Relaxed surfaces of AlMg3Rh2 (Fd-3m)

Miller indices refer to the conventional cell with roughly a = 11.7 Å. A slab's termination, or an adsorbate's site, needn't be the most stable one. Unless it was free, the lattice is the bulk crystal's, which may come from another functional.

A (111) slab (16 Al, 48 Mg and 32 Rh atoms), relaxed in r2SCAN:
96
Lattice="8.2691 0 0 0 14.3225 0 0 0 27.8434" pbc="T T F"
Al 2.067 5.978 7.404
Mg 6.202 1.266 7.782
Mg 4.456 4.576 7.753
Mg 7.948 4.576 7.753
Mg 2.067 8.758 7.758
Mg 0.093 11.891 7.785
Mg 4.041 11.891 7.785
Rh 2.067 4.284 9.157
Rh 0.616 6.821 9.162
Rh 3.518 6.821 9.162
Mg 0.434 2.092 9.269
Mg 3.7 2.092 9.269
Mg 6.202 6.493 9.274
Mg 4.594 9.327 9.279
Mg 7.81 9.327 9.279
Rh 6.202 11.5 9.295
Mg 2.067 13.635 9.27
Rh 4.782 13.936 9.298
Rh 7.622 13.936 9.298
Rh 6.202 3.535 9.432
Rh 2.067 10.786 9.44
Al 4.139 4.777 10.549
Al 8.265 4.777 10.549
Al 6.202 1.206 10.616
Al 2.067 8.377 10.56
Al 0.028 11.913 10.622
Al 4.107 11.913 10.622
Rh 2.067 5.974 11.499
Rh 6.202 13.12 11.599
Mg 0.426 0.24 11.731
Mg 3.708 0.24 11.731
Mg 2.067 3.089 11.705
Mg 4.562 7.412 11.717
Mg 7.841 7.412 11.717
Mg 6.202 10.249 11.741
Rh 4.764 2.766 11.938
Rh 7.639 2.766 11.938
Rh 6.202 5.246 11.93
Rh 0.638 9.899 11.975
Rh 3.496 9.899 11.975
Rh 2.067 12.387 11.987
Mg 0.417 5.019 13.427
Mg 3.718 5.019 13.427
Mg 2.067 7.868 13.449
Mg 6.202 0.706 13.464
Mg 4.558 12.174 13.484
Mg 7.845 12.174 13.484
Al 6.202 3.59 13.901
Al 2.067 10.733 13.942
Mg 0.424 2.149 14.359
Mg 3.711 2.149 14.359
Mg 6.202 6.455 14.394
Mg 4.552 9.304 14.417
Mg 7.852 9.304 14.417
Mg 2.067 13.617 14.379
Rh 6.202 1.935 15.856
Rh 4.773 4.423 15.868
Rh 7.631 4.423 15.868
Rh 2.067 9.076 15.914
Rh 0.63 11.556 15.905
Rh 3.505 11.556 15.905
Mg 2.067 4.074 16.102
Mg 0.428 6.91 16.126
Mg 3.707 6.91 16.126
Mg 6.202 11.233 16.138
Mg 4.561 14.082 16.112
Mg 7.843 14.082 16.112
Rh 2.067 1.202 16.244
Rh 6.202 8.349 16.345
Al 4.162 2.409 17.221
Al 8.241 2.409 17.221
Al 2.067 13.117 17.227
Al 6.202 5.945 17.283
Al 0.004 9.546 17.294
Al 4.131 9.546 17.294
Rh 6.202 3.536 18.403
Rh 2.067 10.787 18.412
Rh 0.647 0.386 18.545
Rh 3.487 0.386 18.545
Rh 2.067 2.822 18.549
Mg 6.202 0.687 18.573
Mg 0.459 4.996 18.564
Mg 3.675 4.996 18.564
Mg 2.067 7.829 18.57
Mg 4.569 12.231 18.574
Mg 7.835 12.231 18.574
Rh 4.751 7.502 18.681
Rh 7.653 7.502 18.681
Rh 6.202 10.039 18.687
Mg 4.228 2.431 20.058
Mg 8.176 2.431 20.058
Mg 6.202 5.565 20.086
Mg 0.321 9.746 20.091
Mg 3.813 9.746 20.091
Mg 2.067 13.057 20.061
Al 6.202 8.345 20.439

A (111) slab (8 Al, 24 Mg and 16 Rh atoms), relaxed in r2SCAN with the first 20 atoms held:
48
Lattice="8.2691 0 0 -4.1346 7.1613 0 0 0 27.3408" pbc="T T F"
Rh -2.067 5.968 11.471
Mg 4.553 0.241 11.731
Mg 7.851 0.241 11.731
Mg 6.202 3.098 11.731
Rh 0.623 2.747 11.979
Rh 3.512 2.747 11.979
Rh 2.067 5.248 11.979
Mg 2.067 0.711 13.419
Mg -0.418 5.016 13.419
Mg 4.553 5.016 13.419
Al 2.067 3.581 13.922
Mg -0.418 2.146 14.424
Mg 4.553 2.146 14.424
Mg 2.067 6.45 14.424
Rh 2.067 1.913 15.864
Rh 0.623 4.415 15.864
Rh 3.512 4.415 15.864
Mg -2.067 4.063 16.112
Mg -3.716 6.92 16.112
Mg -0.418 6.92 16.112
Al -2.067 5.968 7.394
Mg 2.067 1.557 7.769
Mg 0.315 4.592 7.769
Mg 3.82 4.592 7.769
Rh -2.067 4.292 9.168
Rh -3.519 6.806 9.168
Rh -0.616 6.806 9.168
Mg -0.449 2.128 9.301
Mg 4.584 2.128 9.301
Mg 2.067 6.487 9.301
Rh 2.067 3.581 9.464
Al 2.067 1.203 10.578
Al 0.008 4.769 10.578
Al 4.126 4.769 10.578
Rh 6.202 1.194 16.277
Al 0.043 2.412 17.265
Al 4.092 2.412 17.265
Al 2.067 5.918 17.265
Rh 2.067 3.581 18.427
Rh 4.782 0.374 18.571
Rh 7.622 0.374 18.571
Mg 2.067 0.681 18.585
Rh 6.202 2.834 18.571
Mg -0.444 5.03 18.585
Mg 4.578 5.03 18.585
Mg 0.081 2.434 20.086
Mg 4.053 2.434 20.086
Mg 2.067 5.874 20.086

A (110) slab (12 Al, 36 Mg and 24 Rh atoms), relaxed in r2SCAN with the first 24 atoms held:
72
Lattice="8.2691 0 0 0 11.6943 0 0 0 25.2993" pbc="T T F"
Mg 6.202 0.871 11.305
Rh 4.757 3.364 11.305
Rh 7.646 3.364 11.305
Mg 2.067 3.794 11.305
Al 0 5.847 11.305
Al 4.135 5.847 11.305
Mg 6.202 7.9 11.305
Rh 0.623 8.33 11.305
Rh 3.512 8.33 11.305
Mg 2.067 10.824 11.305
Rh 6.202 5.407 12.749
Rh 2.067 6.288 12.749
Mg 0.418 1.462 12.954
Mg 3.716 1.462 12.954
Mg 4.553 10.233 12.954
Mg 7.851 10.233 12.954
Al 6.202 2.924 13.372
Al 2.067 8.771 13.372
Mg 0.418 4.385 13.79
Mg 3.716 4.385 13.79
Mg 4.553 7.309 13.79
Mg 7.851 7.309 13.79
Rh 6.202 0.44 13.995
Rh 2.067 11.254 13.995
Mg 2.067 2.151 7.094
Mg 6.202 4.705 7.124
Mg 2.067 6.989 7.124
Mg 6.202 9.544 7.094
Al 0 0 7.309
Al 4.135 0 7.309
Rh 4.773 2.399 7.349
Rh 7.631 2.399 7.349
Rh 0.638 9.296 7.349
Rh 3.496 9.296 7.349
Rh 6.202 0.365 8.619
Rh 2.067 11.329 8.619
Mg 0.432 4.39 8.757
Mg 3.703 4.39 8.757
Mg 4.566 7.304 8.757
Mg 7.837 7.304 8.757
Al 6.202 2.862 9.304
Al 2.067 8.832 9.304
Mg 0.45 1.502 9.684
Mg 3.685 1.502 9.684
Mg 4.584 10.193 9.684
Mg 7.82 10.193 9.684
Rh 6.202 5.398 9.783
Rh 2.067 6.296 9.783
Al 0 0 15.4
Al 4.135 0 15.4
Mg 6.202 4.981 15.398
Mg 2.067 6.714 15.398
Mg 2.067 2.095 15.476
Rh 4.725 2.48 15.454
Rh 7.679 2.48 15.454
Rh 0.59 9.214 15.454
Rh 3.544 9.214 15.454
Mg 6.202 9.599 15.476
Rh 6.202 0.445 16.91
Rh 2.067 11.25 16.91
Mg 0.436 4.448 17.123
Mg 3.699 4.448 17.123
Mg 4.57 7.246 17.123
Mg 7.833 7.246 17.123
Al 6.202 2.906 17.419
Al 2.067 8.788 17.419
Mg 0.369 1.397 17.875
Mg 3.765 1.397 17.875
Rh 6.202 5.274 17.906
Rh 2.067 6.421 17.906
Mg 4.504 10.298 17.875
Mg 7.9 10.298 17.875

A (331) slab (16 Al, 48 Mg and 32 Rh atoms), relaxed in r2SCAN with the first 41 atoms held:
96
Lattice="8.2691 0 0 4.1346 18.0221 0 0 0 26.2847" pbc="T T F"
Al 6.202 3.32 10.995
Al 4.135 12.331 10.995
Al 8.269 12.331 10.995
Mg 3.716 4.839 11.066
Mg 8.687 4.839 11.066
Mg 6.202 10.333 11.466
Rh 3.512 9.914 11.564
Rh 8.892 9.914 11.564
Mg 8.687 16.978 11.594
Mg 11.986 16.978 11.594
Mg 2.067 7.487 12.136
Rh 6.202 1.046 12.171
Rh 6.202 13.091 12.299
Al 6.202 15.651 12.336
Rh 2.067 0.188 12.373
Mg 6.202 5.792 12.536
Rh 10.336 12.234 12.501
Rh 4.757 3.365 13.108
Rh 7.646 3.365 13.108
Mg 3.716 14.324 13.078
Mg 8.687 14.324 13.078
Mg 2.067 2.947 13.206
Mg 4.553 8.441 13.606
Mg 7.851 8.441 13.606
Al 4.135 0.949 13.677
Al 8.269 0.949 13.677
Al 10.336 9.96 13.677
Mg 4.553 11.478 13.749
Mg 7.851 11.478 13.749
Mg 10.336 16.972 14.148
Rh 4.757 16.554 14.247
Rh 7.646 16.554 14.247
Mg 3.716 5.595 14.277
Mg 8.687 5.595 14.277
Mg 6.202 14.127 14.819
Rh 2.067 7.686 14.853
Rh 6.202 1.709 14.982
Al 6.202 4.268 15.019
Rh 6.202 6.828 15.055
Rh 2.067 0.851 15.184
Mg 10.336 12.432 15.219
Mg 10.336 10.217 7.179
Mg 6.202 7.75 7.75
Rh 3.498 8.058 7.94
Rh 8.906 8.058 7.94
Mg 3.825 13.183 8.327
Mg 8.578 13.183 8.327
Al 4.133 5.711 8.425
Al 8.271 5.711 8.425
Al 6.202 14.633 8.525
Mg 2.067 3.574 8.728
Mg 4.58 10.317 8.834
Mg 7.824 10.317 8.834
Rh 4.766 3.374 9.012
Rh 7.637 3.374 9.012
Mg 6.202 1.051 9.378
Rh 10.336 11.597 9.508
Rh 6.202 12.395 9.511
Rh 2.067 6.38 9.626
Al 2.067 8.979 9.735
Rh 6.202 5.641 9.789
Mg 6.202 17.084 9.894
Mg 4.585 7.727 10.411
Mg 7.818 7.727 10.411
Mg 10.336 14.399 10.453
Rh 4.741 14.739 10.462
Rh 7.663 14.739 10.462
Mg 0.434 1.798 10.882
Mg 3.7 1.798 10.882
Rh 3.533 9.997 15.838
Rh 8.871 9.997 15.838
Mg 3.67 2.967 15.866
Mg 8.733 2.967 15.866
Mg 6.202 9.611 15.958
Mg 4.478 0.159 16.347
Mg 7.926 0.159 16.347
Al 4.106 7.581 16.308
Al 8.298 7.581 16.308
Al 6.202 16.61 16.285
Mg 3.692 15.029 16.363
Mg 8.712 15.029 16.363
Rh 4.781 5.223 16.829
Rh 7.623 5.223 16.829
Mg 2.067 5.498 16.917
Mg 4.566 12.286 17.012
Mg 7.837 12.286 17.012
Rh 6.202 14.413 17.313
Mg 6.202 3.099 17.554
Rh 10.336 13.249 17.572
Rh 2.067 8.241 17.723
Al 10.336 10.805 17.667
Rh 6.202 7.516 17.792
Mg 4.477 9.399 18.448
Mg 7.927 9.399 18.448
Mg 4.012 6.515 18.974
Mg 8.392 6.515 18.974

A (100) slab (8 Al, 24 Mg and 16 Rh atoms), relaxed in r2SCAN with the first 19 atoms held:
48
Lattice="8.2691 0 0 0 8.2691 0 0 0 25.4431" pbc="T T F"
Rh 0.623 0 10.524
Rh 3.512 0 10.524
Al 2.067 2.067 10.964
Al 2.067 6.202 10.964
Rh 0.623 4.135 11.405
Rh 3.512 4.135 11.405
Mg 6.202 4.135 11.835
Mg 4.553 1.649 12.426
Mg 7.851 1.649 12.426
Mg 4.553 6.62 12.426
Mg 7.851 6.62 12.426
Mg 2.067 0 13.017
Rh 2.067 2.69 13.447
Rh 2.067 5.579 13.447
Al 0 4.135 13.888
Al 4.135 4.135 13.888
Rh 6.202 2.69 14.328
Rh 6.202 5.579 14.328
Mg 6.202 0 14.758
Mg 6.202 4.135 7.357
Rh 6.202 1.417 7.783
Rh 6.202 6.853 7.783
Al 4.136 0 8.05
Al 8.268 0 8.05
Rh 2.067 1.413 8.588
Rh 2.067 6.856 8.588
Mg 2.067 4.135 8.869
Mg 4.522 2.489 9.449
Mg 7.881 2.489 9.449
Mg 4.522 5.78 9.449
Mg 7.881 5.78 9.449
Mg 6.202 0 10.101
Mg 0.423 1.638 15.329
Mg 3.711 1.638 15.329
Mg 0.423 6.631 15.329
Mg 3.711 6.631 15.329
Mg 2.067 4.135 15.985
Rh 4.774 4.135 16.392
Rh 7.63 4.135 16.392
Al 6.202 2.068 16.799
Al 6.202 6.201 16.799
Rh 4.769 0 17.164
Rh 7.634 0 17.164
Mg 2.067 0 17.593
Mg 0.377 2.438 18.189
Mg 3.758 2.438 18.189
Mg 0.377 5.831 18.189
Mg 3.758 5.831 18.189
